Relaxed structures from a DFT study of Ni(iPr-amd)2 adsorbed on Ni/Si-terminated NiSi(111) precovered with 2.6 H per nm²

They can include metastable forms and reference structures, such as a clean host or a free molecule. Learned potentials proposed many of the starting structures, and made any amorphous part.

A slab (H4Ni56Si64), relaxed in rev-vdW-DF2 with the first 68 atoms held:
124
Lattice="12.7812 0 0 -2.3901 12.0786 0 0 0 27.5" pbc="T T F"
Si 12.391 1.375 6
Si 5.402 4.395 6
Si 11.195 7.415 6
Si 4.207 10.434 6
Ni 7.761 0.351 6.214
Ni 0.773 3.371 6.214
Ni 6.566 6.391 6.214
Ni -0.422 9.41 6.214
Si 2.795 2.331 6.349
Si 8.588 5.351 6.349
Si 1.6 8.37 6.349
Si 7.393 11.39 6.349
Si 8.068 2.721 6.425
Si 1.08 5.741 6.425
Si 6.873 8.76 6.425
Si -0.115 11.78 6.425
Ni 10.09 1.681 6.56
Ni 3.102 4.701 6.56
Ni 8.895 7.721 6.56
Ni 1.907 10.74 6.56
Si 5.46 0.657 6.774
Si 11.253 3.677 6.774
Si 4.265 6.697 6.774
Si 10.058 9.716 6.774
Ni 4.741 2.824 7.511
Ni 10.534 5.844 7.511
Ni 3.546 8.863 7.511
Ni 9.339 11.883 7.511
Ni 1.213 1.257 7.78
Ni 7.007 4.277 7.78
Ni 0.018 7.296 7.78
Ni 5.811 10.316 7.78
Si 7.483 0.404 8.517
Si 0.494 3.424 8.517
Si 6.288 6.443 8.517
Si -0.701 9.463 8.517
Ni 8.646 2.4 8.731
Ni 1.658 5.42 8.731
Ni 7.451 8.439 8.731
Ni 0.463 11.459 8.731
Si 10.668 1.36 8.866
Si 3.16 1.75 8.942
Si 3.68 4.379 8.866
Si 8.953 4.77 8.942
Si 9.473 7.399 8.866
Si 1.965 7.789 8.942
Si 2.485 10.419 8.866
Si 7.758 10.809 8.942
Ni 5.182 0.71 9.077
Ni 10.975 3.73 9.077
Ni 3.987 6.749 9.077
Ni 9.78 9.769 9.077
Si 6.345 2.706 9.291
Si -0.643 5.725 9.291
Si 5.15 8.745 9.291
Si -1.838 11.765 9.291
Ni -0.167 1.853 10.028
Ni 5.627 4.873 10.028
Ni -1.362 7.892 10.028
Ni 4.432 10.912 10.028
Ni 9.087 0.286 10.296
Ni 2.099 3.305 10.296
Ni 7.892 6.325 10.296
Ni 0.903 9.345 10.296
Si 8.368 2.453 11.033
Si 1.38 5.472 11.033
Si 7.173 8.492 11.033
Si 0.185 11.512 11.033
Ni 9.515 4.446 11.232
Ni 8.333 10.504 11.247
Ni 3.725 1.444 11.25
Ni 2.525 7.49 11.277
Si 5.738 0.375 11.443
Si 11.54 3.388 11.425
Si 4.541 6.404 11.418
Si 10.352 9.429 11.426
Si 2.837 9.859 11.426
Si 11.03 0.787 11.468
Ni 6.049 2.733 11.547
Si 4.038 3.799 11.474
Si 9.822 6.816 11.487
Ni -0.933 5.755 11.578
Ni 4.859 8.782 11.572
Ni -2.123 11.802 11.583
Si 6.053 10.768 11.74
Si 1.443 1.717 11.763
Si 7.225 4.744 11.794
Si 0.23 7.758 11.769
Ni 6.489 6.928 12.535
Ni 0.704 3.902 12.585
Ni -0.493 9.947 12.587
Ni 7.636 0.881 12.669
Ni 9.925 2.334 12.837
Ni 2.943 5.352 12.84
Ni 1.759 11.398 12.826
Ni 8.743 8.392 12.852
Si 9.2 4.388 13.629
Ni 3.293 9.452 13.616
Si 7.989 10.446 13.649
Ni 11.493 0.442 13.684
Si 3.388 1.364 13.656
Ni 4.555 3.453 13.683
Ni 10.319 6.484 13.705
Si 2.149 7.394 13.667
Si 6.628 2.539 13.844
Ni 1.036 1.592 13.923
Si -0.516 5.363 13.949
Ni -0.165 7.638 13.941
Si 5.196 8.329 13.937
Ni 5.645 10.58 13.888
Si 11.874 2.807 13.988
Ni 6.86 4.753 14.001
Si 4.868 5.844 14.013
Si 10.691 8.867 14.01
Si -1.73 11.409 13.954
Si 3.671 11.738 14.089
Si 8.118 6.616 14.226
Si 9.265 0.55 14.279
Si 2.312 3.579 14.269
Si 1.105 9.659 14.274
H 5.844 0.253 15.458
H 9.02 0.824 15.738
H 2.048 3.876 15.721
H 0.85 9.973 15.723
